Relaxed structures from a DFT study of these cases:
- an O vacancy with added NH near the interface of amorphous HfO2 on amorphous In2O3
- an O vacancy near the interface of amorphous HfO2 on amorphous In2O3

They can include metastable forms and reference structures, such as a clean host or a free molecule. Learned potentials proposed many of the starting structures, and made any amorphous part.

A periodic cell (HHf40In52NO157, charge +4), relaxed in r2SCAN:
251
Lattice="11 0 0 0 11 0 0 0 26.2338" pbc="T T T"
Hf 5.401 5.522 0.202
O 5.812 9.455 0.2
O 9.496 7.143 0.322
Hf 7.677 8.079 0.282
O 10.891 4.499 0.388
O 3.698 6.484 0.426
O 0.983 0.8 0.543
In 9.766 0.188 0.693
O 7.676 0.833 0.744
In 1.66 5.655 0.762
O 2.645 3.664 0.921
O 2.733 9.713 1.106
In 0.695 2.834 1.338
In 5.661 0.344 1.367
In 4.212 8.284 1.384
O 3.725 1.291 1.542
O 6.289 7.197 1.544
O 8.614 9.345 1.667
O 9.833 1.968 1.911
In 10.69 8.35 1.907
In 7.867 2.88 2.025
O 5.463 4.639 1.98
O 1.513 7.339 2.092
In 2.08 0.169 2.465
O 6.043 2.032 2.613
In 4.144 3.085 2.649
O 0.943 4.81 2.827
O 0.139 10.208 3.034
O 8.107 4.727 3.108
O 1.294 1.983 3.249
O 5.528 10.199 3.204
In 7.421 9.307 3.334
In 6.221 6.04 3.391
O 4.239 7.479 3.392
In 10.062 5.36 3.552
O 10.027 7.46 3.723
In 2.311 6.486 3.794
In 10.217 1.505 3.962
O 8.178 2.051 4.088
O 3.453 4.547 4.103
O 7.117 7.619 4.37
O 2.607 10.602 4.502
In 6.257 1.01 4.589
O 4.274 2.041 4.624
In 1.557 3.621 4.588
O 10.392 3.51 4.809
In 4.173 9.088 4.825
In 0.713 9.614 5.013
O 7.82 10.509 4.951
O 2.188 8.096 5.247
In 8.055 3.777 5.29
O 6.254 5.115 5.354
O 1.273 5.61 5.515
In 8.863 7.574 5.552
O 10.665 0.504 5.706
O 9.144 5.549 5.658
In 4.697 3.75 5.805
In 3.153 0.91 6.138
O 5.028 10.719 6.128
O 6.615 2.492 6.217
O 1.79 2.604 6.402
O 10.284 8.907 6.445
O 4.545 7.955 6.625
In 8.939 10.587 6.669
In 10.744 4.863 6.82
In 2.581 6.769 6.933
O 7.521 7.931 7.112
O 4.086 5.235 7.212
In 5.931 6.382 7.162
O 4.162 2.37 7.475
In 0.304 1.645 7.562
O 1.846 10.959 7.645
O 9.791 3.172 7.667
In 5.641 9.431 7.83
In 6.002 1.499 7.949
O 1.462 5.049 8.108
O 7.36 10.836 8.088
O 10.076 0.151 8.404
O 1.541 7.752 8.432
In 2.921 3.682 8.523
O 9.785 6.016 8.464
In 0.398 9.447 8.542
O 7.165 5.206 8.608
O 4.685 0.003 9.042
In 8.16 7.282 9.023
O 5.914 7.758 9.066
O 1.503 2.208 9.39
In 8.996 4.043 9.413
In 0.582 6.234 9.541
In 2.683 0.412 9.64
O 9.603 8.828 9.611
O 6.493 2.347 9.766
In 8.606 10.901 9.978
O 4.01 4.316 10.128
In 6.039 4.405 10.191
O 1.363 10.012 10.442
O 10.678 4.602 10.585
O 9.41 1.903 10.657
O 6.657 10.055 10.911
In 5.524 0.851 10.965
O 7.909 7.373 11.14
In 5.681 8.033 11.114
In 0.411 2.72 11.166
O 7.907 4.322 11.302
O 3.595 7.442 11.254
O 3.549 1.161 11.446
O 0.59 7.105 11.412
O 5.749 5.912 11.701
In 9.751 8.248 11.698
In 2.034 8.628 11.839
In 3.683 5.428 11.93
O 9.065 10.254 11.99
O 1.932 4.236 12.064
In 8.333 2.603 12.422
O 6.763 1.232 12.574
In 0.143 5.386 12.699
In 7.641 5.948 12.698
O 0.961 1.455 12.86
In 2.991 2.413 13.072
O 10.278 3.535 13.055
O 4.575 3.738 13.14
O 5.906 8.642 13.183
In 7.234 10.278 13.16
O 9.518 6.783 13.31
O 0.232 9.005 13.255
In 10.479 10.943 13.291
O 3.204 9.135 13.514
O 9.2 1.446 14.058
O 7.283 3.542 14.234
O 3.905 6.178 14.188
O 6.668 6.1 14.549
O 0.763 6.336 14.545
O 1.643 3.682 14.592
Hf 4.625 8.107 14.6
O 3.596 1.113 14.739
Hf 0.09 2.511 14.705
O 8.765 9.237 14.671
In 2.265 10.46 14.741
Hf 5.464 4.35 14.785
Hf 10.468 7.931 15.002
O 6.813 0.272 15.2
O 0.443 0.389 15.199
Hf 2.341 5.432 15.39
Hf 7.892 2.163 15.605
O 1.294 8.685 15.656
O 9.718 3.502 15.758
O 3.719 3.954 15.928
O 6.173 8.438 15.884
O 3.807 9.711 16.113
O 9.257 6.484 16.198
Hf 4.914 0.599 16.253
O 5.883 2.563 16.271
Hf 7.189 6.833 16.429
Hf 8.065 9.999 16.438
O 9.05 0.785 16.629
O 3.47 7.03 16.573
O 5.698 5.425 16.735
O 0.944 2.138 16.877
O 10.142 9.376 16.909
H 4.197 6.532 16.997
Hf 10.928 0.429 17.307
Hf 9.386 4.716 17.281
O 1.672 4.961 17.256
Hf 2.302 8.608 17.341
Hf 2.658 3.076 17.417
O 8.027 3.191 17.493
O 6.208 10.68 17.6
O 7.899 8.344 17.723
O 3.591 1.071 17.778
Hf 6.255 3.982 17.989
O 0.77 7.406 18.091
O 1.535 10.379 18.1
O 7.667 5.597 18.229
O 4.42 3.381 18.499
O 10.575 4.509 18.811
O 8.629 10.342 18.778
Hf 10.042 8.527 18.88
O 3.465 5.889 19.061
Hf 6.745 9.548 19.101
O 10.555 1.35 19.15
Hf 1.252 5.751 19.241
O 3.209 8.789 19.249
O 2.074 3.49 19.441
O 5.915 7.757 19.4
Hf 3.089 10.877 19.478
O 9 7.193 19.88
N 3.145 6.6 20.025
O 6.157 4.353 20.076
Hf 0.163 2.997 20.196
Hf 7.139 6.305 20.249
O 4.981 10.21 20.215
O 10.509 9.815 20.337
Hf 9.077 0.495 20.432
Hf 4.168 3.389 20.474
O 7.245 1.65 20.563
O 0.43 7.405 20.559
O 3.755 1.454 20.691
Hf 4.41 8.161 20.948
O 7.338 10.137 21.011
O 0.387 4.888 21.113
O 8.514 5.026 21.226
O 1.954 10.632 21.177
O 9.547 2.436 21.317
Hf 5.775 0.61 21.648
O 5.505 6.638 21.567
Hf 7.497 3.385 21.773
O 3.252 4.58 21.771
Hf 9.902 6.48 21.822
Hf 0.875 8.969 21.789
O 1.112 2.386 21.912
O 7.855 7.475 21.997
O 5.421 2.695 22.109
O 2.834 8.05 22.176
O 9.352 0.063 22.387
O 10.019 8.465 22.672
O 4.24 10.853 22.73
Hf 2.487 0.995 22.817
Hf 1.358 4.389 22.95
Hf 8.082 9.466 22.858
O 6.492 4.743 23.065
O 0.647 6.406 23.136
Hf 10.218 1.708 23.328
O 6.026 8.769 23.367
O 6.797 0.22 23.456
O 8.212 2.703 23.5
Hf 4.47 4.369 23.509
Hf 6.609 6.724 23.463
O 3.016 2.771 23.708
O 0.823 0.526 23.81
O 10.788 3.602 23.927
O 9.177 6.205 23.883
O 1.146 8.94 23.893
O 4.678 6.353 24.103
Hf 2.626 7.233 24.139
O 2.592 5.159 24.317
Hf 4.999 10.206 24.552
Hf 10.441 7.792 24.727
O 3.133 0.407 24.844
O 8.414 8.842 24.762
O 9.354 1.046 25.033
O 3.498 8.875 24.987
Hf 7.419 1.731 25.126
In 9.371 4.641 25.259
O 4.989 3.828 25.398
O 5.478 1.075 25.516
O 6.951 6.435 25.46
O 1.175 7.143 25.601
Hf 1.725 10.13 25.559
In 3.555 2.247 25.819
O 7.849 3.499 26.157
O 10.819 9.452 26.2

A periodic cell (HHf40In52NO157, charge +3, net moment 1 μB), relaxed in r2SCAN:
251
Lattice="11 0 0 0 11 0 0 0 26.2338" pbc="T T T"
O 9.521 7.069 0.243
Hf 7.716 8.065 0.224
O 5.832 9.399 0.248
Hf 5.647 5.366 0.312
O 0.026 4.511 0.355
In 1.842 5.627 0.506
O 3.942 6.34 0.455
O 1.018 0.756 0.603
In 9.813 0.198 0.677
O 7.695 0.867 0.77
O 2.714 3.627 0.992
O 2.779 9.608 1.131
In 4.288 8.192 1.345
In 5.698 0.286 1.41
In 0.739 2.869 1.429
O 3.753 1.218 1.603
O 6.515 7.061 1.57
O 8.656 9.315 1.627
O 9.867 1.975 1.931
In 10.748 8.266 1.879
O 1.543 7.163 2.003
In 7.877 2.838 2.077
O 5.59 4.526 2.1
In 2.095 0.106 2.472
O 6.068 1.951 2.671
In 4.176 3.018 2.705
O 0.94 4.679 2.885
O 0.201 10.097 3.034
O 8.171 4.671 3.164
O 5.595 10.127 3.234
O 1.319 1.91 3.309
In 7.503 9.237 3.316
O 4.307 7.411 3.351
In 6.317 5.991 3.452
In 10.112 5.324 3.605
In 2.36 6.388 3.731
O 10.021 7.429 3.699
In 10.244 1.472 3.985
O 8.209 1.994 4.121
O 3.482 4.497 4.132
O 7.125 7.609 4.429
O 2.655 10.547 4.519
In 6.299 0.938 4.626
In 1.577 3.568 4.636
O 4.306 1.997 4.667
In 4.229 9.027 4.797
O 10.401 3.447 4.895
O 7.885 10.441 4.945
In 0.761 9.554 5.015
O 2.236 8.018 5.175
In 8.123 3.713 5.354
O 6.312 5.069 5.407
O 1.278 5.579 5.506
In 8.887 7.552 5.581
O 10.704 0.45 5.712
O 9.179 5.533 5.672
In 4.744 3.71 5.832
O 5.071 10.678 6.138
In 3.186 0.86 6.159
O 6.654 2.44 6.242
O 1.826 2.567 6.443
O 10.328 8.863 6.452
O 4.564 7.926 6.622
In 8.97 10.543 6.678
In 10.767 4.849 6.846
In 2.594 6.734 6.905
O 7.543 7.922 7.142
O 4.102 5.207 7.209
In 5.946 6.36 7.185
O 4.189 2.342 7.495
In 0.31 1.624 7.563
O 1.865 10.928 7.65
O 9.781 3.155 7.664
In 5.659 9.4 7.846
In 6.023 1.469 7.975
O 1.481 5.031 8.113
O 7.384 10.811 8.097
O 10.095 0.127 8.406
O 1.558 7.723 8.408
In 2.933 3.656 8.527
O 9.802 6.02 8.466
In 0.417 9.418 8.547
O 7.177 5.192 8.618
O 4.689 10.979 9.041
In 8.168 7.267 9.055
O 5.918 7.732 9.09
O 1.5 2.192 9.388
In 9.005 4.04 9.415
In 2.684 0.398 9.642
In 0.606 6.221 9.554
O 9.617 8.813 9.617
O 6.485 2.337 9.787
In 8.612 10.897 9.977
O 4.015 4.331 10.12
In 6.042 4.402 10.206
O 1.375 9.988 10.432
O 9.399 1.911 10.632
O 10.688 4.601 10.566
O 6.641 10.04 10.907
In 5.506 0.838 10.974
In 0.396 2.73 11.157
O 3.587 7.439 11.246
O 7.918 7.374 11.17
In 5.675 8.026 11.152
O 7.912 4.334 11.287
O 3.532 1.164 11.44
O 0.601 7.088 11.429
O 5.766 5.91 11.718
In 9.759 8.255 11.706
In 3.695 5.437 11.935
In 2.028 8.621 11.854
O 1.938 4.239 12.036
O 9.05 10.272 11.976
In 8.306 2.608 12.393
O 6.753 1.223 12.566
In 7.664 5.931 12.728
In 0.203 5.399 12.773
O 0.945 1.487 12.854
In 2.968 2.467 13.045
O 10.252 3.575 13.014
O 4.582 3.74 13.107
In 7.2 10.256 13.143
O 5.839 8.661 13.211
O 0.195 9.037 13.217
O 9.54 6.787 13.329
In 10.425 10.975 13.319
O 3.15 9.131 13.541
O 9.166 1.5 14.035
O 7.246 3.598 14.177
O 3.96 6.155 14.168
O 1.56 3.836 14.593
O 6.7 6.144 14.577
O 0.805 6.438 14.598
O 8.736 9.3 14.634
O 3.559 1.184 14.694
Hf 0.074 2.596 14.684
Hf 4.548 8.134 14.693
In 2.226 10.554 14.681
Hf 5.428 4.416 14.765
Hf 10.441 7.977 14.992
O 6.77 0.323 15.169
O 0.41 0.498 15.181
Hf 2.411 5.569 15.486
Hf 7.853 2.221 15.563
O 1.151 8.907 15.619
O 9.65 3.579 15.696
O 3.678 3.975 15.883
O 6.164 8.503 15.901
O 3.771 9.822 16.077
Hf 4.894 0.655 16.199
O 5.857 2.618 16.25
O 9.221 6.531 16.217
O 3.316 7.229 16.381
Hf 8.014 10.06 16.404
Hf 7.143 6.877 16.451
O 8.98 0.847 16.598
O 5.7 5.432 16.726
O 0.855 2.268 16.842
O 10.068 9.491 16.882
Hf 2.249 8.673 17.235
Hf 10.878 0.533 17.283
Hf 9.342 4.736 17.253
Hf 2.63 3.087 17.403
O 1.802 5.059 17.411
O 8.005 3.217 17.471
O 6.162 10.743 17.583
O 3.603 1.17 17.721
O 7.925 8.414 17.726
Hf 6.231 4.005 17.984
O 0.639 7.514 18.033
O 1.488 10.55 18.04
O 7.654 5.615 18.234
H 4.09 6.138 18.268
O 4.347 3.581 18.476
O 10.575 4.493 18.768
Hf 9.921 8.62 18.788
O 8.572 10.431 18.783
O 10.453 1.411 19.139
O 3.073 8.945 19.126
Hf 6.714 9.637 19.095
Hf 1.018 5.882 19.222
N 3.808 6.457 19.208
O 6.001 7.799 19.267
Hf 3.027 10.991 19.42
O 2.071 3.042 19.467
O 2.991 5.603 19.803
O 9.06 7.177 19.868
O 6.137 4.376 20.082
Hf 0.179 2.98 20.221
Hf 7.165 6.33 20.223
O 4.925 10.147 20.219
O 10.48 9.837 20.282
Hf 9.033 0.546 20.457
Hf 4.091 3.437 20.456
O 3.957 1.452 20.589
O 7.212 1.68 20.584
O 0.5 7.4 20.571
Hf 4.302 8.098 20.586
O 7.306 10.171 21.033
O 0.361 4.88 21.104
O 8.489 5.05 21.245
O 1.927 10.764 21.161
O 9.528 2.448 21.348
O 5.493 6.73 21.437
Hf 5.715 0.632 21.639
Hf 0.871 9.05 21.697
Hf 7.447 3.413 21.792
Hf 9.899 6.495 21.836
O 3.17 4.413 21.933
O 1.061 2.394 22.013
O 7.845 7.49 22.005
O 2.824 8.056 21.953
O 5.38 2.723 22.159
O 9.354 0.076 22.404
O 10.04 8.476 22.622
O 4.214 10.909 22.779
Hf 2.414 0.99 22.928
Hf 8.082 9.488 22.88
Hf 1.323 4.392 23.017
O 6.437 4.763 23.067
O 0.709 6.426 23.113
Hf 10.185 1.752 23.348
Hf 6.45 6.77 23.363
O 6.777 0.266 23.493
O 8.163 2.724 23.518
O 6.122 8.81 23.519
Hf 4.446 4.303 23.559
O 4.527 6.365 23.833
O 1.198 9.013 23.773
O 0.767 0.559 23.901
O 2.97 2.728 23.861
O 9.292 6.231 23.882
Hf 2.631 7.265 23.942
O 10.719 3.645 23.961
O 2.514 5.17 24.455
Hf 5.011 10.23 24.56
Hf 10.483 7.834 24.672
O 8.556 8.928 24.777
O 3.114 0.343 24.921
O 3.54 8.821 24.919
O 9.322 1.113 25.071
Hf 7.394 1.776 25.148
O 5.023 3.79 25.438
In 9.403 4.745 25.358
O 6.891 6.499 25.353
O 5.475 1.053 25.584
O 1.294 7.322 25.554
Hf 1.77 9.998 25.603
In 3.547 2.184 25.896
O 7.793 3.623 26.213
O 10.845 9.428 26.215

A periodic cell (HHf40In52NO157, charge +2), relaxed in r2SCAN:
251
Lattice="11 0 0 0 11 0 0 0 26.2338" pbc="T T T"
O 9.525 7.088 0.239
Hf 7.714 8.081 0.195
Hf 5.642 5.387 0.308
O 5.831 9.414 0.259
O 0.001 4.534 0.373
In 1.836 5.633 0.499
O 3.937 6.356 0.468
O 1.032 0.789 0.583
In 9.821 0.197 0.671
O 7.703 0.863 0.768
O 2.703 3.633 0.993
O 2.771 9.633 1.114
In 4.276 8.216 1.329
In 5.697 0.298 1.4
In 0.731 2.879 1.42
O 3.753 1.23 1.597
O 6.52 7.081 1.567
O 8.661 9.317 1.617
O 9.869 1.974 1.927
In 10.749 8.271 1.857
O 1.542 7.17 2.005
In 7.88 2.84 2.059
O 5.588 4.543 2.099
In 2.09 0.117 2.457
O 6.068 1.965 2.661
In 4.176 3.031 2.692
O 0.941 4.687 2.889
O 0.197 10.11 3.026
O 8.172 4.673 3.158
O 5.599 10.147 3.239
O 1.316 1.917 3.306
O 4.305 7.43 3.342
In 7.502 9.242 3.298
In 6.315 6.008 3.441
In 10.112 5.334 3.594
In 2.362 6.395 3.725
O 10.024 7.439 3.691
In 10.244 1.473 3.98
O 8.209 1.996 4.109
O 3.481 4.504 4.128
O 7.124 7.621 4.424
O 2.652 10.554 4.513
In 6.3 0.942 4.614
In 1.575 3.573 4.633
O 4.304 2.003 4.658
In 4.23 9.037 4.791
O 10.397 3.45 4.892
O 7.891 10.442 4.936
In 0.758 9.556 5.003
O 2.236 8.023 5.171
In 8.119 3.723 5.33
O 6.31 5.079 5.398
O 1.278 5.582 5.506
In 8.887 7.56 5.57
O 10.706 0.456 5.711
O 9.179 5.54 5.663
In 4.746 3.715 5.823
O 5.07 10.686 6.136
In 3.184 0.864 6.153
O 6.655 2.447 6.231
O 1.825 2.569 6.44
O 10.329 8.867 6.445
O 4.567 7.931 6.615
In 8.973 10.546 6.674
In 10.762 4.851 6.844
In 2.595 6.737 6.898
O 7.548 7.92 7.138
O 4.102 5.212 7.201
In 5.948 6.362 7.186
O 4.191 2.347 7.486
In 0.314 1.624 7.568
O 9.791 3.154 7.669
O 1.868 10.933 7.655
In 5.66 9.404 7.844
In 6.023 1.468 7.963
O 1.481 5.031 8.111
O 7.385 10.813 8.083
O 10.094 0.127 8.408
O 1.556 7.726 8.396
In 2.933 3.655 8.524
O 9.806 6.016 8.463
O 7.182 5.189 8.613
In 0.42 9.422 8.557
In 8.176 7.267 9.049
O 4.691 10.981 9.037
O 5.915 7.732 9.082
O 1.504 2.193 9.391
In 9.007 4.022 9.423
In 0.609 6.225 9.55
O 9.622 8.814 9.619
In 2.689 0.399 9.653
O 6.489 2.335 9.773
In 8.61 10.894 9.987
O 4.019 4.332 10.109
In 6.046 4.394 10.201
O 1.385 9.983 10.441
O 9.403 1.917 10.631
O 10.685 4.605 10.57
O 6.662 10.043 10.884
In 5.52 0.835 10.975
In 5.675 8.029 11.146
In 0.406 2.733 11.17
O 3.584 7.442 11.243
O 7.919 7.378 11.154
O 7.913 4.323 11.292
O 3.545 1.165 11.442
O 0.598 7.107 11.416
O 5.768 5.906 11.696
In 9.76 8.254 11.719
In 3.701 5.427 11.933
In 2.036 8.624 11.881
O 1.934 4.25 12.028
O 9.068 10.264 11.986
In 8.324 2.606 12.418
O 6.784 1.207 12.549
In 0.177 5.402 12.741
In 7.664 5.94 12.708
O 0.939 1.475 12.848
O 10.262 3.567 13.029
In 2.967 2.435 13.08
O 4.591 3.705 13.103
O 5.845 8.662 13.192
In 7.217 10.249 13.172
O 9.532 6.785 13.316
O 0.221 9.024 13.26
In 10.447 10.958 13.331
O 3.151 9.12 13.574
O 9.189 1.487 14.053
O 3.983 6.13 14.115
O 7.256 3.556 14.196
O 0.802 6.426 14.545
O 1.612 3.751 14.562
O 6.712 6.115 14.555
O 3.558 1.142 14.722
Hf 0.085 2.562 14.701
Hf 4.551 8.116 14.7
O 8.754 9.292 14.65
Hf 5.445 4.398 14.756
In 2.241 10.48 14.811
Hf 10.471 7.988 15.032
O 6.788 0.322 15.162
O 0.418 0.457 15.195
Hf 2.397 5.548 15.41
Hf 7.874 2.2 15.598
O 9.685 3.565 15.717
O 1.19 8.842 15.737
O 3.701 3.99 15.886
O 6.194 8.478 15.87
O 3.821 9.787 16.133
Hf 4.899 0.633 16.231
O 9.245 6.529 16.211
O 5.875 2.601 16.285
O 3.311 7.205 16.283
Hf 7.169 6.858 16.431
Hf 8.001 10.042 16.443
O 9.002 0.825 16.625
O 5.728 5.419 16.71
O 0.877 2.213 16.854
O 10.05 9.462 16.896
Hf 10.91 0.481 17.305
Hf 9.38 4.741 17.266
O 1.65 4.994 17.251
Hf 2.621 3.119 17.378
Hf 2.288 8.529 17.395
O 8.031 3.225 17.487
O 6.209 10.709 17.53
O 3.596 1.208 17.745
O 7.883 8.371 17.759
Hf 6.239 4 17.983
O 0.593 7.484 18.048
O 1.52 10.476 18.038
H 3.807 5.927 18.092
O 7.665 5.62 18.231
O 4.33 3.623 18.483
N 3.262 6.499 18.735
O 10.563 4.524 18.81
Hf 9.894 8.584 18.79
O 8.518 10.405 18.803
Hf 6.624 9.643 19.14
O 10.497 1.384 19.163
Hf 1.156 5.832 19.206
O 3.19 9.034 19.238
Hf 3.043 0.042 19.449
O 2.018 3.359 19.432
O 5.884 7.8 19.353
O 9.072 7.152 19.898
O 3.133 5.733 20.007
O 5.004 10.597 19.988
O 6.155 4.381 20.066
Hf 0.148 3.018 20.227
Hf 7.179 6.335 20.209
O 10.469 9.802 20.267
Hf 9.027 0.535 20.446
Hf 4.062 7.562 20.443
Hf 4.059 3.542 20.474
O 7.229 1.702 20.586
O 0.56 7.357 20.561
O 3.673 1.595 20.763
O 7.26 10.171 21.057
O 0.33 4.881 21.169
O 1.892 10.736 21.178
O 9.517 2.458 21.345
O 8.464 5.066 21.272
O 5.492 6.59 21.458
Hf 5.688 0.696 21.601
Hf 0.882 9.027 21.686
Hf 7.452 3.419 21.806
Hf 9.925 6.479 21.822
O 1.054 2.416 21.997
O 3.159 4.489 21.98
O 7.815 7.517 21.989
O 2.831 8.015 21.974
O 5.377 2.765 22.12
O 9.353 0.07 22.386
O 10.044 8.461 22.604
O 4.237 10.877 22.739
Hf 2.452 1.005 22.851
Hf 8.069 9.482 22.874
Hf 1.317 4.389 23.046
O 6.456 4.724 23.154
O 0.701 6.427 23.156
Hf 10.206 1.735 23.334
Hf 6.471 6.747 23.354
O 6.777 0.264 23.494
O 8.178 2.71 23.518
Hf 4.449 4.311 23.591
O 6.169 8.779 23.616
O 2.974 2.743 23.848
O 1.196 9.007 23.77
O 0.798 0.566 23.863
O 9.272 6.23 23.869
O 4.544 6.364 23.876
O 10.723 3.622 23.991
Hf 2.641 7.269 23.962
O 2.509 5.177 24.496
Hf 5.027 10.241 24.536
Hf 10.491 7.831 24.659
O 8.6 8.949 24.777
O 3.134 0.357 24.878
O 3.542 8.836 24.924
O 9.338 1.089 25.059
Hf 7.409 1.75 25.131
In 9.39 4.741 25.343
O 6.915 6.489 25.361
O 4.997 3.797 25.475
O 5.48 1.06 25.579
O 1.296 7.338 25.568
Hf 1.775 10.027 25.561
In 3.527 2.182 25.886
O 7.798 3.605 26.204
O 10.866 9.447 26.216

A periodic cell (HHf40In52NO157, charge +2), relaxed in r2SCAN:
251
Lattice="11 0 0 0 11 0 0 0 26.2338" pbc="T T T"
Hf 7.711 8.102 0.201
O 5.839 9.448 0.246
Hf 5.558 5.44 0.278
O 9.522 7.109 0.253
O 10.978 4.534 0.37
In 1.794 5.648 0.549
O 3.87 6.415 0.48
O 1.036 0.8 0.576
In 9.823 0.203 0.666
O 7.709 0.858 0.764
O 2.695 3.649 0.982
O 2.775 9.647 1.12
In 5.697 0.324 1.388
In 0.729 2.879 1.407
In 4.303 8.256 1.363
O 3.752 1.25 1.587
O 6.451 7.155 1.576
O 8.658 9.323 1.63
O 9.871 1.976 1.921
In 10.729 8.295 1.869
In 7.887 2.849 2.038
O 1.508 7.196 2.037
O 5.561 4.582 2.062
In 2.094 0.13 2.456
O 6.068 1.995 2.648
In 4.173 3.052 2.678
O 0.939 4.7 2.874
O 0.185 10.138 3.033
O 8.161 4.686 3.141
O 5.582 10.159 3.222
O 1.315 1.928 3.298
In 7.479 9.246 3.299
In 6.301 6.018 3.426
O 4.285 7.442 3.368
In 10.106 5.343 3.583
In 2.353 6.415 3.74
O 10.011 7.447 3.699
In 10.242 1.473 3.971
O 8.207 2.002 4.095
O 3.476 4.513 4.123
O 7.113 7.622 4.424
O 2.645 10.563 4.512
In 6.295 0.955 4.601
O 4.303 2.009 4.647
In 1.571 3.581 4.623
In 4.217 9.046 4.808
O 10.394 3.459 4.876
O 7.876 10.451 4.933
In 0.75 9.57 5.007
O 2.223 8.039 5.195
In 8.109 3.731 5.311
O 6.302 5.082 5.384
O 1.276 5.587 5.505
In 8.88 7.562 5.568
O 10.697 0.466 5.711
O 9.172 5.54 5.66
In 4.74 3.72 5.815
In 3.181 0.873 6.147
O 5.064 10.689 6.133
O 6.653 2.451 6.224
O 1.82 2.575 6.433
O 10.32 8.874 6.446
O 4.562 7.933 6.625
In 8.965 10.553 6.669
In 10.758 4.849 6.837
In 2.592 6.739 6.907
O 7.544 7.918 7.137
O 4.101 5.213 7.199
In 5.947 6.362 7.18
O 4.19 2.349 7.48
In 0.314 1.623 7.567
O 9.796 3.152 7.67
O 1.865 10.934 7.65
In 5.66 9.404 7.846
In 6.022 1.47 7.956
O 1.48 5.031 8.107
O 7.381 10.813 8.081
O 10.091 0.126 8.407
O 1.553 7.726 8.406
In 2.932 3.656 8.52
O 9.805 6.011 8.462
O 7.181 5.186 8.609
In 0.415 9.421 8.553
In 8.175 7.262 9.046
O 4.691 10.982 9.034
O 5.918 7.729 9.081
O 1.507 2.191 9.389
In 9.01 4.02 9.422
In 2.689 0.396 9.649
In 0.606 6.219 9.55
O 9.622 8.809 9.62
O 6.49 2.33 9.77
In 8.61 10.887 9.987
O 4.021 4.327 10.106
In 6.049 4.388 10.197
O 1.385 9.98 10.438
O 9.407 1.906 10.635
O 10.69 4.598 10.57
O 6.666 10.037 10.878
In 5.523 0.828 10.971
In 5.682 8.021 11.142
In 0.409 2.725 11.17
O 3.591 7.434 11.243
O 7.925 7.365 11.153
O 7.916 4.315 11.29
O 3.549 1.155 11.44
O 0.603 7.095 11.419
O 5.772 5.898 11.695
In 9.764 8.244 11.718
In 3.706 5.418 11.931
In 2.039 8.616 11.871
O 1.941 4.236 12.032
O 9.068 10.253 11.989
In 8.326 2.597 12.416
O 6.785 1.197 12.548
In 0.184 5.392 12.747
In 7.667 5.93 12.71
O 0.948 1.467 12.848
O 10.266 3.557 13.025
In 2.975 2.429 13.075
O 4.605 3.692 13.097
O 5.864 8.646 13.186
In 7.223 10.243 13.176
O 9.536 6.776 13.319
O 0.225 9.016 13.252
In 10.454 10.95 13.325
O 3.163 9.115 13.561
O 9.195 1.476 14.05
O 3.987 6.109 14.108
O 7.264 3.541 14.193
O 1.605 3.752 14.569
O 6.718 6.092 14.563
O 0.806 6.414 14.557
O 3.568 1.137 14.72
Hf 0.087 2.553 14.7
Hf 4.56 8.097 14.682
O 8.761 9.276 14.661
Hf 5.448 4.377 14.757
In 2.248 10.482 14.783
Hf 10.471 7.977 15.03
O 6.8 0.307 15.164
O 0.425 0.448 15.19
Hf 2.406 5.536 15.415
Hf 7.882 2.187 15.595
O 9.687 3.559 15.714
O 1.188 8.847 15.722
O 3.705 3.969 15.871
O 6.187 8.457 15.869
O 3.818 9.783 16.126
Hf 4.909 0.623 16.234
O 9.259 6.519 16.218
O 3.317 7.21 16.249
O 5.884 2.592 16.275
Hf 7.173 6.847 16.435
Hf 8.011 10.03 16.455
O 9.013 0.811 16.625
O 5.706 5.424 16.731
O 0.875 2.21 16.844
O 10.063 9.447 16.913
Hf 10.919 0.471 17.302
Hf 9.386 4.729 17.27
O 1.73 5.004 17.3
Hf 2.633 3.085 17.375
Hf 2.318 8.569 17.357
O 8.039 3.209 17.486
O 6.213 10.684 17.531
O 3.609 1.179 17.742
O 7.884 8.352 17.757
Hf 6.253 3.991 17.986
H 3.909 5.986 17.972
O 1.542 10.477 18.034
O 0.666 7.491 18.075
O 7.677 5.607 18.225
O 4.353 3.583 18.455
O 3.39 6.515 18.613
O 10.584 4.502 18.801
Hf 9.925 8.573 18.806
O 8.518 10.379 18.804
Hf 6.623 9.61 19.143
O 10.491 1.37 19.151
Hf 1.16 5.828 19.237
O 3.166 8.965 19.264
O 2.029 3.248 19.421
O 5.875 7.763 19.364
Hf 3.051 0.012 19.465
N 3.174 5.734 19.937
O 9.078 7.137 19.886
O 5.002 10.578 19.974
O 6.157 4.394 20.057
Hf 0.159 2.998 20.217
Hf 7.181 6.332 20.213
O 10.476 9.802 20.275
Hf 9.019 0.529 20.438
Hf 4.042 3.581 20.438
Hf 4.062 7.512 20.525
O 7.227 1.701 20.574
O 0.537 7.366 20.584
O 3.688 1.586 20.762
O 0.349 4.881 21.145
O 7.253 10.166 21.051
O 1.9 10.721 21.185
O 9.521 2.45 21.331
O 8.468 5.062 21.279
O 5.524 6.595 21.52
Hf 5.668 0.709 21.577
Hf 0.883 9.023 21.711
Hf 7.454 3.413 21.802
Hf 9.918 6.488 21.831
O 1.056 2.417 21.997
O 3.157 4.54 21.962
O 7.835 7.526 21.979
O 2.835 7.992 22.032
O 5.375 2.783 22.105
O 9.351 0.072 22.378
O 10.044 8.47 22.621
O 4.243 10.868 22.732
Hf 2.467 1.012 22.84
Hf 8.064 9.494 22.874
Hf 1.321 4.399 23.04
O 6.48 4.712 23.17
O 0.659 6.413 23.181
Hf 10.216 1.732 23.32
Hf 6.543 6.73 23.388
O 6.776 0.26 23.484
O 8.189 2.695 23.502
Hf 4.461 4.321 23.572
O 6.182 8.763 23.633
O 0.81 0.558 23.847
O 2.983 2.757 23.824
O 1.197 8.992 23.795
O 9.208 6.245 23.871
O 10.719 3.626 23.977
O 4.599 6.355 23.955
Hf 2.66 7.262 24.015
O 2.517 5.18 24.483
Hf 5.04 10.245 24.531
Hf 10.486 7.834 24.674
O 8.595 8.959 24.784
O 3.143 0.372 24.869
O 3.547 8.85 24.936
O 9.352 1.076 25.045
Hf 7.423 1.74 25.121
In 9.379 4.731 25.321
O 6.934 6.478 25.408
O 4.982 3.816 25.469
O 5.485 1.078 25.565
O 1.283 7.322 25.583
Hf 1.781 10.046 25.561
In 3.53 2.2 25.872
O 7.826 3.567 26.183
O 10.872 9.457 26.218
